Relaxed point defects in BiCuOS (P4/nmm)

Each is one defect in a periodic cell, named by the atoms that it adds and removes. Nearby atoms may have rearranged, and its site needn't be the most stable one. Unless it was free, the lattice is the bulk crystal's, which may come from another functional.

O in place of one Cu atom (Bi16Cu15O17S16, charge -3), loosely relaxed in r2SCAN:
64
Lattice="-7.7169 -7.7169 0 7.7169 -7.7169 0 0 -7.7169 8.6238" pbc="T T T"
O -0.94 -14.526 0.04
O -1.005 -10.694 0.009
O -4.849 -6.784 0.002
O -1.027 -6.798 0.029
O 0.892 -4.887 0.014
O 4.854 -4.888 0.003
O -0.958 -2.973 0.033
O -4.846 -10.599 0.097
O -6.724 -8.72 0.086
O -2.954 -8.716 0.058
Bi -2.901 -10.675 1.225
Bi 0.986 -10.665 1.227
Bi 4.796 -10.645 1.234
Bi 0.951 -6.817 1.204
Bi 4.806 -6.838 1.209
Bi 0.965 -14.504 1.324
Bi -2.954 -6.788 1.285
Bi 0.94 -2.923 1.277
S 2.872 -12.352 2.433
S -1.033 -16.448 2.844
S 2.874 -8.692 2.836
S -4.829 -12.596 2.92
S -4.837 -8.719 2.929
S -0.97 -8.724 2.908
S -0.867 -12.607 2.978
S -1.093 -4.861 2.971
Cu 1.166 -12.464 4.103
Cu 4.668 -12.622 4.188
Cu -0.98 -18.277 4.34
Cu -2.855 -16.416 4.32
Cu -0.921 -14.579 4.265
Cu -2.854 -12.631 4.291
Cu -4.947 -10.639 4.315
Cu -1.002 -10.629 4.326
Cu 2.899 -10.52 4.281
Cu -2.96 -8.672 4.309
Cu 0.947 -8.71 4.282
Cu -1.102 -6.768 4.287
Cu 2.82 -6.805 4.302
Cu 0.91 -4.871 4.258
Cu 2.448 -14.902 4.388
O 2.9 -13.137 5.054
S 0.899 -18.425 5.736
S -2.969 -14.528 5.724
S -2.932 -10.694 5.692
S 0.96 -10.633 5.742
S 4.759 -10.62 5.747
S 0.943 -6.818 5.73
S 0.67 -14.688 5.937
S 5.061 -14.741 5.971
Bi 2.837 -16.437 7.246
Bi 2.858 -12.616 7.169
Bi -0.983 -16.411 7.271
Bi -4.857 -12.589 7.322
Bi -0.986 -8.69 7.318
Bi -0.985 -20.287 7.35
Bi -4.848 -16.474 7.417
Bi -0.963 -12.582 7.36
O 2.86 -18.329 8.518
O 0.933 -20.308 8.581
O 0.925 -16.423 8.567
O 4.803 -16.441 8.563
O 2.865 -14.562 8.57
O -2.914 -12.584 8.567

O in place of one Cu atom (Bi16Cu15O17S16, charge -2, atomic moments summing to 0.9 μB), loosely relaxed in r2SCAN:
64
Lattice="-7.7169 -7.7169 0 7.7169 -7.7169 0 0 -7.7169 8.6238" pbc="T T T"
O -0.932 -14.524 0.04
O -0.989 -10.697 0.03
O -2.951 -8.736 0.041
O -1.015 -6.806 0.004
O -0.95 -2.967 0.016
O -4.848 -10.618 0.076
O -6.716 -8.717 0.074
Bi -2.903 -10.68 1.231
Bi 0.977 -10.646 1.236
Bi 4.814 -10.633 1.225
Bi 0.95 -6.816 1.205
Bi 4.806 -6.839 1.217
Bi 0.965 -14.518 1.322
Bi -2.935 -6.802 1.259
Bi 0.936 -2.917 1.273
S 2.945 -12.367 2.463
S -1.029 -16.443 2.828
S 2.878 -8.677 2.823
S -4.837 -12.591 2.922
S -4.834 -8.73 2.932
S -0.968 -8.723 2.894
S -0.852 -12.608 2.995
S -1.136 -4.85 3.026
Cu 1.199 -12.404 4.072
Cu 4.489 -12.633 4.218
Cu -0.921 -18.234 4.337
Cu -0.982 -14.576 4.275
Cu -2.865 -12.619 4.282
Cu -4.937 -10.637 4.322
Cu -1.012 -10.609 4.311
Cu 2.873 -10.441 4.317
Cu -2.962 -8.671 4.313
Cu 0.933 -8.672 4.271
Cu 4.855 -8.718 4.315
Cu -1.045 -6.762 4.294
Cu 2.848 -6.788 4.307
Cu 0.906 -4.865 4.254
Cu 2.343 -15.006 4.47
O 2.827 -13.225 5.044
S -2.957 -14.544 5.721
S -2.923 -10.689 5.697
S 4.778 -10.68 5.699
S 0.961 -10.624 5.73
S 0.967 -6.809 5.737
S 0.919 -18.426 5.755
S 0.646 -14.702 5.915
S 5.076 -14.703 5.924
Bi 2.851 -12.607 7.232
Bi 2.849 -16.457 7.257
Bi -0.971 -16.439 7.267
Bi -4.85 -12.586 7.326
Bi -0.97 -12.566 7.343
Bi -0.984 -8.678 7.298
Bi -0.966 -20.289 7.364
Bi -4.847 -16.468 7.402
O 2.868 -18.331 8.533
O 4.809 -16.426 8.545
O 0.956 -20.309 8.607
O 0.93 -16.437 8.572
O 2.859 -14.556 8.572
O -4.839 -14.512 8.619
O -2.902 -12.587 8.564
O 0.903 -12.603 8.623
O 4.847 -12.604 8.62

O in place of one Bi atom (Bi15Cu16O17S16, charge -3, atomic moments summing to 1.8 μB), loosely relaxed in r2SCAN:
64
Lattice="-7.7169 -7.7169 0 7.7169 -7.7169 0 0 -7.7169 8.6238" pbc="T T T"
O 2.91 -10.641 0.007
O 0.981 -8.715 0.037
O -0.962 -6.755 0.043
O 0.98 -4.803 0.033
O 2.956 -6.757 0.066
Bi 0.981 -10.721 1.231
Bi -3.009 -6.756 1.23
Bi 4.946 -6.755 1.234
Bi 0.984 -2.785 1.234
Bi -2.88 -10.601 1.253
Bi 4.844 -10.625 1.254
Bi 0.974 -6.754 1.3
S -1.089 -16.564 2.793
S 3.034 -12.458 2.846
S -1.114 -12.367 2.771
S -4.701 -8.756 2.848
S -4.818 -12.561 2.891
S -0.927 -8.662 2.886
S 2.903 -8.658 2.892
S -0.922 -4.848 2.89
O 0.852 -14.438 3.34
Cu -1.009 -14.458 4.019
Cu 0.918 -12.583 4.027
Cu 0.92 -16.29 4.072
Cu 2.67 -14.449 4.193
Cu -6.714 -12.471 4.305
Cu -2.902 -12.497 4.296
Cu 4.873 -12.508 4.301
Cu 6.688 -10.652 4.312
Cu -4.773 -10.623 4.299
Cu -1.027 -10.57 4.308
Cu 2.939 -10.588 4.294
Cu -2.853 -8.72 4.291
Cu 0.998 -8.729 4.3
Cu 4.819 -8.728 4.296
Cu -1.052 -6.756 4.316
Cu -4.794 -14.466 4.353
S 0.966 -18.153 5.571
S -2.723 -14.471 5.598
S 4.645 -14.474 5.589
S 0.963 -10.784 5.566
S 0.94 -6.748 5.665
S -2.888 -10.621 5.759
S 4.823 -10.608 5.759
S 1.106 -14.506 6.139
Bi -0.937 -20.292 7.363
Bi -4.857 -16.364 7.373
Bi -0.934 -16.371 7.361
Bi 2.874 -16.359 7.367
Bi -4.853 -12.57 7.373
Bi -0.933 -12.57 7.359
Bi 2.873 -12.582 7.365
Bi -0.936 -8.645 7.365
O 0.957 -20.128 8.456
O -4.71 -14.467 8.48
O 6.623 -14.467 8.458
O 0.956 -8.806 8.464
O -2.879 -20.234 8.613
O -4.818 -18.308 8.617
O -0.966 -18.308 8.612
O -2.885 -16.39 8.586
O 4.853 -16.426 8.622
O -2.875 -12.548 8.587
O -0.96 -10.638 8.608

O in place of one Bi atom (Bi15Cu16O17S16, charge -5), loosely relaxed in r2SCAN:
64
Lattice="-7.7169 -7.7169 0 7.7169 -7.7169 0 0 -7.7169 8.6238" pbc="T T T"
O 0.962 -8.718 0.091
O -1.022 -6.751 0.123
O 2.938 -6.75 0.1
O 0.961 -4.783 0.092
Bi 0.973 -10.767 1.245
Bi -3.082 -6.752 1.25
Bi 4.995 -6.752 1.25
Bi 0.973 -2.733 1.246
Bi -2.886 -10.605 1.265
Bi 4.831 -10.609 1.265
Bi 0.96 -6.752 1.3
S -1.097 -16.543 2.714
S -1.092 -12.395 2.715
S 3.051 -12.376 2.689
S -4.661 -8.848 2.687
S -4.816 -12.553 2.895
S -0.934 -8.686 2.899
S 2.9 -8.665 2.895
S -0.935 -4.814 2.899
O 1.001 -14.477 3.566
Cu 1.009 -16.381 4.149
Cu 1.007 -12.563 4.132
Cu -0.896 -14.466 4.217
Cu 4.817 -12.518 4.25
Cu -1.086 -6.75 4.241
Cu -4.773 -14.467 4.32
Cu 2.799 -14.47 4.339
Cu -2.846 -12.508 4.269
Cu -6.714 -12.446 4.299
Cu -4.81 -10.589 4.263
Cu -1.022 -10.618 4.299
Cu 2.907 -10.63 4.261
Cu 6.698 -10.597 4.3
Cu 1.003 -8.778 4.302
Cu -2.9 -8.7 4.25
Cu 4.871 -8.71 4.272
S 0.948 -18.144 5.595
S -2.735 -14.467 5.593
S 4.645 -14.468 5.597
S 0.947 -10.798 5.592
S 0.925 -6.752 5.607
S -2.925 -10.602 5.708
S 4.792 -10.617 5.707
S 0.919 -14.464 6.384
Bi -0.941 -20.273 7.346
Bi -4.835 -16.384 7.348
Bi -4.835 -12.552 7.346
Bi -0.941 -8.663 7.348
Bi -0.914 -16.341 7.375
Bi 2.843 -16.339 7.376
Bi -0.914 -12.593 7.374
Bi 2.843 -12.596 7.376
O 0.969 -20.146 8.436
O -4.724 -14.468 8.437
O 6.649 -14.468 8.446
O 0.969 -8.788 8.438
O -0.953 -18.333 8.58
O 2.884 -18.324 8.574
O -2.904 -16.394 8.574
O 4.827 -16.384 8.561
O 4.829 -12.552 8.562
O -2.906 -12.542 8.576
O -0.953 -10.602 8.581
O 2.885 -10.612 8.576

O in place of one Bi atom (Bi15Cu16O17S16, charge -2, atomic moments summing to 0.9 μB), loosely relaxed in r2SCAN:
64
Lattice="-7.7169 -7.7169 0 7.7169 -7.7169 0 0 -7.7169 8.6238" pbc="T T T"
O -2.876 -12.512 -0.001
O 2.917 -10.645 0.012
O 0.982 -8.717 0.033
O 4.855 -8.713 0.005
O -0.964 -6.756 0.031
O 0.983 -4.802 0.026
O 2.962 -6.757 0.058
Bi 0.978 -10.72 1.222
Bi -3.01 -6.757 1.22
Bi 4.938 -6.754 1.229
Bi 0.981 -2.783 1.224
Bi -2.886 -10.596 1.251
Bi 4.845 -10.628 1.255
Bi 0.974 -6.756 1.292
S -1.079 -16.567 2.835
S -1.105 -12.363 2.822
S -4.816 -12.56 2.883
S 3.041 -12.46 2.86
S -4.7 -8.756 2.857
S -0.919 -8.66 2.882
S 2.905 -8.663 2.883
S -0.914 -4.85 2.885
O 0.853 -14.434 3.338
Cu -0.999 -14.458 3.986
Cu 0.933 -16.299 4.108
Cu 0.934 -12.569 4.055
Cu 2.655 -14.451 4.202
Cu -6.705 -12.501 4.289
Cu -2.922 -12.488 4.291
Cu 4.889 -12.511 4.293
Cu 6.698 -10.683 4.316
Cu -4.787 -10.623 4.297
Cu 2.927 -10.588 4.292
Cu -1.022 -10.535 4.313
Cu -2.842 -8.714 4.281
Cu 1.01 -8.713 4.288
Cu 4.805 -8.736 4.288
Cu -1.059 -6.756 4.337
Cu -4.816 -14.47 4.361
S 0.969 -18.173 5.57
S -2.725 -14.472 5.563
S 4.621 -14.474 5.565
S 0.967 -10.767 5.57
S 0.925 -6.752 5.66
S -2.889 -10.618 5.752
S 4.824 -10.608 5.754
S 1.109 -14.502 6.114
Bi -0.927 -20.285 7.369
Bi -4.868 -16.36 7.373
Bi -0.941 -16.387 7.371
Bi 2.88 -16.376 7.373
Bi -4.862 -12.572 7.371
Bi -0.943 -12.554 7.37
Bi 2.884 -12.566 7.374
Bi -0.925 -8.65 7.372
O 6.6 -14.466 8.445
O 0.957 -20.125 8.459
O -4.7 -14.465 8.472
O 0.956 -8.806 8.467
O -4.81 -18.302 8.622
O -0.971 -18.309 8.618
O -2.889 -16.397 8.586
O -2.879 -12.544 8.589
O -0.962 -10.636 8.612

O in place of one Bi atom (Bi15Cu16O17S16, charge -4, atomic moments summing to 0.9 μB), loosely relaxed in r2SCAN:
64
Lattice="-7.7169 -7.7169 0 7.7169 -7.7169 0 0 -7.7169 8.6238" pbc="T T T"
O 0.979 -8.696 0.054
O -0.971 -6.743 0.071
O 2.96 -6.746 0.09
O 0.98 -4.781 0.07
Bi 0.966 -10.74 1.237
Bi -3.039 -6.757 1.237
Bi 4.977 -6.734 1.244
Bi 0.997 -2.757 1.24
Bi -2.87 -10.58 1.267
Bi 4.844 -10.613 1.253
Bi 0.977 -6.745 1.306
S -1.107 -16.559 2.743
S -1.107 -12.351 2.712
S -4.64 -8.811 2.723
S 2.99 -12.477 2.842
S -4.807 -12.552 2.885
S -0.922 -8.667 2.881
S 2.906 -8.66 2.899
S -0.923 -4.837 2.908
O 0.872 -14.532 3.457
Cu 0.954 -16.444 4.005
Cu -0.984 -14.514 4.128
Cu 0.899 -12.628 4.116
Cu -4.787 -14.456 4.334
Cu 2.654 -14.434 4.289
Cu -2.856 -12.506 4.273
Cu 4.849 -12.496 4.28
Cu -6.689 -12.448 4.307
Cu -4.789 -10.597 4.265
Cu -1.019 -10.596 4.305
Cu 2.928 -10.601 4.284
Cu 6.709 -10.63 4.304
Cu -2.866 -8.729 4.268
Cu 1.002 -8.738 4.3
Cu 4.842 -8.718 4.29
Cu -1.1 -6.762 4.286
S 0.972 -18.141 5.596
S -2.735 -14.455 5.605
S 4.619 -14.486 5.582
S 0.955 -10.77 5.584
S 0.924 -6.743 5.634
S -2.909 -10.613 5.73
S 4.824 -10.6 5.739
S 1.06 -14.4 6.253
Bi -0.934 -20.288 7.35
Bi -4.852 -16.368 7.362
Bi -0.919 -16.358 7.357
Bi 2.862 -16.341 7.379
Bi -4.847 -12.56 7.369
Bi -0.911 -12.585 7.37
Bi 2.872 -12.573 7.383
Bi -0.941 -8.662 7.356
O 6.632 -14.475 8.445
O 0.958 -20.147 8.459
O -4.722 -14.469 8.47
O 0.956 -8.796 8.451
O -2.863 -20.248 8.59
O -4.82 -18.3 8.598
O -0.94 -18.299 8.571
O 2.895 -18.347 8.613
O -2.873 -16.374 8.557
O 4.84 -16.421 8.604
O -2.897 -12.545 8.588
O -0.967 -10.62 8.613

S in place of one Cu atom (Bi16Cu15O16S17, charge +1), loosely relaxed in r2SCAN:
64
Lattice="-7.7169 -7.7169 0 7.7169 -7.7169 0 0 -7.7169 8.6238" pbc="T T T"
O -0.937 -14.476 0.013
O -2.864 -12.53 0.031
O 0.982 -12.538 0.009
O -0.972 -10.594 0.007
O -6.746 -8.68 0.014
O -2.896 -8.679 0.015
O -2.903 -4.818 0.005
O 0.936 -4.814 0.012
O -0.964 -2.885 0.003
O -4.818 -10.536 0.097
Bi 0.972 -6.741 1.231
Bi 4.806 -6.745 1.235
Bi 0.977 -14.473 1.268
Bi 0.976 -10.56 1.271
Bi 4.821 -10.574 1.282
Bi -2.887 -6.743 1.273
Bi 0.984 -2.857 1.348
Bi -2.915 -10.556 1.363
S 2.932 -12.344 2.709
S -0.995 -16.445 2.845
S -0.913 -8.732 2.848
S 2.898 -8.658 2.848
S -4.817 -12.564 2.865
S -0.934 -12.507 2.913
S -4.802 -8.771 2.88
S -0.966 -4.806 2.885
Cu 0.936 -16.538 4.23
Cu -1.098 -14.45 4.203
Cu 4.73 -12.69 4.187
Cu 1.049 -12.636 4.155
Cu -2.845 -8.717 4.243
Cu -0.821 -6.739 4.234
Cu -6.699 -12.527 4.306
Cu -2.927 -12.497 4.275
Cu 2.88 -10.553 4.304
Cu 6.702 -10.631 4.312
Cu 0.998 -8.726 4.3
Cu 4.813 -8.74 4.294
Cu -4.818 -14.469 4.361
Cu -4.836 -10.613 4.355
Cu -0.97 -10.595 4.366
S 2.746 -14.012 5.08
S 0.692 -14.627 5.609
S 5.079 -14.555 5.611
S 0.937 -18.377 5.75
S -2.893 -14.497 5.67
S 0.976 -10.666 5.729
S 4.8 -10.664 5.724
S -2.901 -10.631 5.748
S 0.977 -6.787 5.683
Bi 2.902 -16.436 7.344
Bi -0.955 -20.226 7.397
Bi -4.825 -16.408 7.38
Bi -1.014 -16.438 7.375
Bi -4.823 -12.515 7.358
Bi -0.985 -12.496 7.383
Bi 2.9 -12.435 7.429
Bi -0.927 -8.693 7.37
O 2.893 -18.289 8.585
O 0.962 -16.38 8.567
O 4.822 -16.377 8.567
O -4.819 -14.478 8.62
O -0.985 -14.477 8.62
O 2.897 -14.467 8.59

S in place of one Bi atom (Bi15Cu16O16S17, charge +1), loosely relaxed in r2SCAN:
64
Lattice="-7.7169 -7.7169 0 7.7169 -7.7169 0 0 -7.7169 8.6238" pbc="T T T"
O -4.805 -10.622 0.015
O -0.922 -10.632 0.009
O 4.795 -8.714 0.032
O 0.969 -8.643 0.015
O -0.924 -6.751 0.029
O 2.914 -6.742 0.045
O 0.971 -4.808 0.024
O -1.001 -2.922 0.046
O 1.031 -12.722 0.188
O -4.992 -6.726 0.207
S 1.507 -13.941 1.013
Bi -2.874 -10.587 1.277
Bi 4.829 -10.605 1.257
Bi 0.96 -10.474 1.317
Bi 4.956 -6.754 1.307
Bi -2.75 -6.745 1.316
Bi 1.033 -6.678 1.314
Bi 0.952 -2.759 1.31
S -1.002 -16.474 2.893
S -4.858 -12.596 2.918
S 2.823 -12.622 2.868
S -0.987 -12.534 2.887
S 2.85 -8.773 2.913
S -4.812 -8.712 2.885
S -0.962 -8.715 2.915
S -1.042 -4.905 2.907
Cu 0.969 -16.352 4.23
Cu -2.905 -8.662 4.249
Cu -2.874 -16.391 4.311
Cu -0.965 -14.455 4.27
Cu 2.855 -14.465 4.295
Cu 4.801 -12.556 4.294
Cu -2.876 -12.534 4.256
Cu 0.971 -12.547 4.25
Cu -4.869 -10.579 4.269
Cu -1.019 -10.631 4.295
Cu 2.879 -10.649 4.308
Cu 0.967 -4.835 4.323
Cu -0.974 -18.333 4.363
Cu -4.832 -14.48 4.358
Cu 1.011 -8.635 4.377
Cu -0.94 -6.739 4.388
S 0.943 -18.358 5.725
S -2.905 -14.5 5.718
S 0.933 -14.499 5.732
S 4.775 -14.496 5.701
S 0.939 -10.67 5.685
S 4.758 -10.685 5.688
S -2.958 -10.655 5.75
S 0.934 -6.783 5.758
Bi -4.622 -12.315 7.104
Bi -1.08 -20.324 7.343
Bi -4.89 -16.497 7.342
Bi -0.953 -16.379 7.368
Bi 2.897 -16.337 7.376
Bi 2.869 -12.555 7.387
Bi -0.915 -12.528 7.389
Bi -0.938 -8.636 7.389
O 6.614 -14.476 8.525
O 0.951 -8.828 8.5
O 2.849 -18.335 8.586
O -2.908 -16.359 8.621
O -2.911 -12.583 8.569
O 4.809 -12.521 8.618

Cu in place of one O atom (Bi16Cu17O15S16, charge +1), loosely relaxed in r2SCAN:
64
Lattice="-7.7169 -7.7169 0 7.7169 -7.7169 0 0 -7.7169 8.6238" pbc="T T T"
O 0.99 -12.616 0.026
O -2.897 -12.545 0.048
O -0.925 -10.635 0.03
O 2.908 -10.567 0.008
O 0.961 -8.674 0.016
O -6.732 -8.605 0.027
O 0.961 -4.828 0.014
O -0.925 -2.868 0.032
O 2.911 -2.937 0.003
O 4.823 -8.675 0.051
O 2.873 -6.751 0.065
O -0.997 -14.465 0.158
Bi -3.292 -6.755 1.008
Bi -2.861 -10.596 1.271
Bi 1.015 -10.645 1.257
Bi 4.855 -10.627 1.272
Bi 4.731 -6.75 1.342
Bi 0.8 -6.747 1.319
Bi 1.021 -2.851 1.251
Bi 0.729 -14.463 1.702
S -0.926 -16.445 2.946
S 2.942 -12.567 2.873
S -4.8 -12.529 2.919
S -0.928 -12.49 2.949
S -4.774 -8.656 2.873
S 2.919 -8.689 2.922
S -0.919 -8.65 2.92
S -0.916 -4.85 2.926
Cu -0.888 -18.406 4.335
Cu 1.048 -16.416 4.31
Cu -4.825 -14.461 4.325
Cu -1.019 -14.465 4.326
Cu 2.9 -14.471 4.339
Cu -6.7 -12.57 4.349
Cu 4.864 -12.639 4.282
Cu -2.869 -12.503 4.282
Cu 1.048 -12.519 4.314
Cu -4.815 -10.569 4.293
Cu 2.905 -10.648 4.286
Cu -0.903 -10.518 4.336
Cu 4.854 -8.71 4.286
Cu -2.852 -8.587 4.288
Cu 1.016 -8.649 4.345
Cu -0.985 -6.752 4.352
S 1.01 -18.306 5.748
S -2.885 -14.471 5.72
S 0.973 -14.469 5.718
S 4.87 -10.665 5.668
S -2.851 -10.56 5.675
S 1.006 -10.63 5.744
S 4.828 -14.469 5.798
S 0.989 -6.753 5.798
Bi -4.636 -16.706 7.097
Bi -4.655 -12.254 7.12
Bi -0.904 -16.397 7.358
Bi 2.904 -16.327 7.394
Bi 2.899 -12.613 7.392
Bi -0.911 -12.538 7.362
Bi -0.93 -20.302 7.458
Bi -0.93 -8.633 7.46
Cu -5.681 -14.492 8.01
O -2.868 -16.495 8.522
O -2.872 -12.446 8.528
O -0.999 -14.47 8.568

Cu in place of one O atom (Bi16Cu17O15S16, charge -1), loosely relaxed in r2SCAN:
64
Lattice="-7.7169 -7.7169 0 7.7169 -7.7169 0 0 -7.7169 8.6238" pbc="T T T"
O -2.912 -12.521 0.043
O 4.806 -8.701 0.044
O 2.917 -6.752 0.008
Cu -5.677 -6.753 0.098
O 6.671 -6.752 0.085
Bi -3.18 -6.752 1.097
Bi 0.999 -10.657 1.174
Bi 4.869 -10.651 1.23
Bi -2.848 -10.572 1.228
Bi 0.834 -6.753 1.225
Bi 0.998 -2.849 1.175
Bi 4.764 -6.753 1.298
Bi 0.599 -14.47 2.276
S -1.028 -16.755 2.765
S -1.028 -12.184 2.763
S -1 -8.592 2.824
S -0.998 -4.911 2.824
S -4.83 -12.521 2.869
S 2.912 -12.504 2.925
S -4.805 -8.716 2.925
S 2.887 -8.699 2.869
Cu -2.803 -16.422 4.244
Cu -2.803 -12.516 4.244
Cu 2.799 -6.752 4.231
Cu 2.909 -14.469 4.259
Cu 4.857 -12.575 4.314
Cu 6.792 -10.773 4.338
Cu -4.783 -10.636 4.32
Cu 2.933 -10.583 4.321
Cu -0.927 -10.449 4.335
Cu 0.971 -8.66 4.262
Cu -2.86 -8.647 4.314
Cu -1.002 -6.751 4.303
Cu 0.972 -4.845 4.264
Cu 1.011 -16.43 4.361
Cu 1.011 -12.509 4.36
Cu -0.909 -14.467 4.562
S -2.923 -14.469 5.567
S 0.951 -18.328 5.691
S 4.793 -14.47 5.747
S -2.873 -10.592 5.701
S 0.948 -10.61 5.69
S 4.845 -10.629 5.701
S 0.895 -6.753 5.701
S 1.056 -14.469 5.818
Bi -4.807 -16.456 7.188
Bi -4.806 -12.483 7.188
Bi -0.958 -16.406 7.307
Bi -0.958 -12.533 7.307
Bi -0.945 -20.343 7.408
Bi 2.928 -16.385 7.363
Bi 2.928 -12.553 7.361
Bi -0.944 -8.596 7.409
O 0.994 -20.229 8.485
O 2.9 -18.347 8.541
O -2.898 -16.393 8.493
O -0.991 -14.47 8.541
O -2.897 -12.546 8.493
O 2.899 -10.592 8.541
O 0.994 -8.71 8.486
O -0.969 -18.315 8.571
O 0.959 -16.403 8.57
O 0.959 -12.536 8.57
O -0.97 -10.625 8.571

Cu in place of one O atom (Bi16Cu17O15S16, charge -3, atomic moments summing to 1.5 μB), loosely relaxed in r2SCAN:
64
Lattice="-7.7169 -7.7169 0 7.7169 -7.7169 0 0 -7.7169 8.6238" pbc="T T T"
O -2.859 -12.573 0.015
O -2.961 -8.724 0.047
O 4.858 -8.65 0.016
O -2.963 -4.78 0.045
O -1.012 -10.595 0.052
O 0.901 -8.628 0.079
O -1.02 -6.752 0.067
O 0.901 -4.878 0.079
O -1.012 -2.911 0.052
O 2.863 -6.753 0.165
O 2.888 -10.367 0.275
O 2.887 -3.138 0.272
Bi 1.511 -14.469 0.645
Bi -3.218 -6.753 1.329
Bi 4.999 -6.752 1.312
Bi -2.851 -10.602 1.383
Bi 0.958 -10.578 1.363
Bi 4.867 -10.619 1.384
Bi 0.832 -6.753 1.403
Bi 0.957 -2.927 1.361
S -1.039 -8.812 2.84
S -1.036 -4.695 2.841
S -0.934 -16.404 2.859
S -0.935 -12.535 2.859
S 2.843 -12.499 2.875
S -4.875 -8.722 2.874
S -4.81 -12.589 3.033
S 2.908 -8.633 3.033
Cu -1.554 -6.753 3.64
Cu -0.917 -14.469 4.25
Cu -0.873 -18.357 4.316
Cu -2.759 -16.453 4.294
Cu 0.96 -16.31 4.288
Cu 2.78 -14.468 4.265
Cu 0.959 -12.628 4.288
Cu 4.735 -12.555 4.343
Cu -2.76 -12.486 4.294
Cu -4.771 -10.584 4.319
Cu -0.87 -10.58 4.317
Cu 2.947 -10.637 4.32
Cu -2.986 -8.666 4.345
Cu -4.538 -14.468 4.4
Cu -6.388 -12.608 4.74
Cu 1.334 -8.612 4.744
S 0.12 -6.753 5.275
S 0.967 -18.213 5.71
S 4.602 -14.47 5.743
S 0.968 -10.726 5.71
S 4.919 -10.653 5.695
S -2.798 -10.571 5.693
S -2.695 -14.47 5.767
S 0.936 -14.469 5.787
Cu -5.812 -14.468 6.585
Bi -4.795 -16.767 7.194
Bi -4.796 -12.165 7.191
Bi -0.956 -20.251 7.398
Bi -0.956 -8.688 7.397
Bi -1.031 -16.354 7.462
Bi 2.872 -16.317 7.496
Bi -1.032 -12.584 7.46
Bi 2.872 -12.623 7.495
O 6.706 -14.47 8.543
O 1.021 -19.991 8.55
O 1.02 -8.947 8.551

Cu in place of one O atom (Bi16Cu17O15S16, charge -2, atomic moments summing to 0.8 μB), loosely relaxed in r2SCAN:
64
Lattice="-7.7169 -7.7169 0 7.7169 -7.7169 0 0 -7.7169 8.6238" pbc="T T T"
O 4.863 -8.659 0.028
O 4.832 -4.858 0.014
O -2.972 -4.788 0.048
O -1.008 -10.617 0.071
O -2.917 -8.718 0.07
O 0.906 -8.65 0.08
O 2.863 -6.77 0.145
O -0.994 -6.742 0.073
O 0.933 -4.869 0.058
O 2.889 -3.016 0.107
O -1.012 -2.946 0.053
O 2.898 -10.362 0.307
Bi 1.491 -14.449 0.688
Bi 4.996 -6.754 1.305
Bi 0.954 -2.913 1.319
Bi -2.845 -10.603 1.377
Bi 0.97 -10.6 1.383
Bi 4.884 -10.624 1.402
Bi 0.866 -6.752 1.381
Bi -3.213 -6.718 1.377
S -1.066 -8.844 2.825
S -0.95 -16.429 2.869
S -0.949 -12.576 2.856
S 2.873 -12.508 2.916
S -4.893 -8.729 2.86
S -0.979 -4.681 2.905
S -4.83 -12.578 2.999
S 2.922 -8.661 3.028
Cu -1.517 -6.761 3.617
Cu -2.773 -16.472 4.314
Cu 0.951 -16.345 4.287
Cu -0.945 -14.492 4.279
Cu 2.771 -14.489 4.262
Cu 0.946 -12.638 4.291
Cu -2.774 -12.499 4.281
Cu -4.781 -10.589 4.311
Cu -0.803 -10.594 4.307
Cu -2.996 -8.651 4.311
Cu -0.943 -18.321 4.379
Cu -4.577 -14.46 4.361
Cu 4.805 -12.527 4.392
Cu 2.975 -10.659 4.356
Cu -6.464 -12.618 4.673
Cu 1.327 -8.713 4.678
S 0.183 -6.872 5.251
S -2.781 -10.578 5.64
S 0.955 -18.241 5.706
S 4.626 -14.472 5.715
S 0.989 -10.755 5.745
S -2.782 -14.503 5.774
S 0.917 -14.496 5.78
S 4.858 -10.637 5.803
Cu -5.865 -14.308 6.597
Bi -4.745 -12.059 7.2
Bi -4.749 -16.633 7.314
Bi -0.974 -20.227 7.403
Bi 2.88 -12.625 7.438
Bi -0.982 -8.687 7.375
Bi -1.007 -16.354 7.466
Bi 2.88 -16.316 7.498
Bi -1.025 -12.588 7.457
O 1.037 -19.991 8.545
O 6.71 -14.463 8.535
O 0.955 -8.908 8.539

Cu in place of one S atom (Bi16Cu17O16S15, charge +1), loosely relaxed in r2SCAN:
64
Lattice="-7.7169 -7.7169 0 7.7169 -7.7169 0 0 -7.7169 8.6238" pbc="T T T"
O -0.972 -14.47 0.034
O -2.891 -12.535 0.027
O 0.956 -12.536 0.024
O -4.826 -10.597 0.021
O -0.972 -10.608 0.024
O 2.89 -10.624 0.021
O -6.76 -8.685 0.024
O -2.901 -8.675 0
O 4.825 -8.686 0.026
O -4.826 -6.753 0.03
O 2.891 -6.752 0
O -2.901 -4.83 0.001
O -0.971 -2.897 0.024
Bi 0.962 -14.469 1.276
Bi -2.897 -10.601 1.264
Bi 0.974 -10.584 1.272
Bi 4.82 -10.621 1.263
Bi -2.858 -6.753 1.258
Bi 0.962 -6.753 1.282
Bi 4.801 -6.753 1.282
Bi 0.974 -2.92 1.271
S -4.819 -12.539 2.901
S -0.943 -8.678 2.896
S 2.899 -8.682 2.901
S -0.943 -4.827 2.896
S -0.931 -16.354 2.987
S -0.93 -12.584 2.987
S 2.894 -12.536 2.987
S -4.823 -8.686 2.987
Cu 0.986 -16.429 4.311
Cu -0.994 -14.469 4.345
Cu 2.954 -14.469 4.288
Cu -6.722 -12.548 4.337
Cu -2.908 -12.538 4.302
Cu 0.987 -12.512 4.312
Cu 4.894 -12.526 4.311
Cu -1.018 -10.589 4.312
Cu 6.697 -10.632 4.312
Cu -2.823 -8.697 4.311
Cu 0.995 -8.676 4.337
Cu 4.808 -8.685 4.302
Cu -0.999 -6.752 4.332
Cu 2.859 -6.752 4.327
Cu -4.841 -10.659 4.358
Cu 2.877 -10.563 4.357
S 0.933 -18.31 5.741
S 0.934 -10.629 5.742
S 0.937 -6.753 5.745
S -2.902 -14.47 5.758
Cu 0.996 -14.471 5.754
S 4.793 -14.47 5.759
S -2.906 -10.614 5.767
S 4.811 -10.608 5.767
Bi -0.963 -16.408 7.325
Bi 2.9 -16.394 7.331
Bi -0.964 -12.53 7.325
Bi 2.901 -12.544 7.332
Bi -0.967 -20.26 7.387
Bi -4.833 -16.39 7.374
Bi -4.833 -12.549 7.374
Bi -0.967 -8.679 7.387
O 0.969 -16.4 8.613
O -0.949 -14.469 8.62
O 0.969 -12.54 8.613
